Relaxed surfaces of Ag2B2Se3Te (C2)

Miller indices refer to the conventional cell with roughly a = 11.1 Å, b = 5.9 Å, c = 6.0 Å, beta = 122.9°. A slab's termination, or an adsorbate's site, needn't be the most stable one. Unless it was free, the lattice is the bulk crystal's, which may come from another functional.

A (20-1) slab (6 Ag, 6 B, 9 Se and 3 Te atoms), relaxed in r2SCAN with the first 8 atoms held:
24
Lattice="5.7705 0 0 2.8852 5.362 0 0 0 28.7386" pbc="T T F"
Se 7.137 2.759 12.427
B 2.707 4.339 12.656
Se 4.552 0.693 13.216
B 5.593 2.408 13.777
Se 4.252 3.988 14.005
Ag 2.992 0.453 15.348
Te 6.648 2.206 15.83
Ag 2.992 3.96 16.311
Se 4.399 5.024 7.399
Se 1.708 3.004 7.986
B 2.539 1.185 8.168
Se 4.458 1.057 8.561
B 2.784 4.653 8.612
Ag 5.879 2.841 10.13
Te 3.797 4.578 10.667
Ag 3.128 0.977 10.895
Se 4.249 0.416 17.661
B 5.584 1.991 17.873
Se 4.562 3.715 18.451
B 2.765 0.038 19.066
Se 1.399 1.662 19.196
Ag 2.692 3.754 20.357
Ag 5.534 1.16 21.054
Te 6.206 5.122 21.279
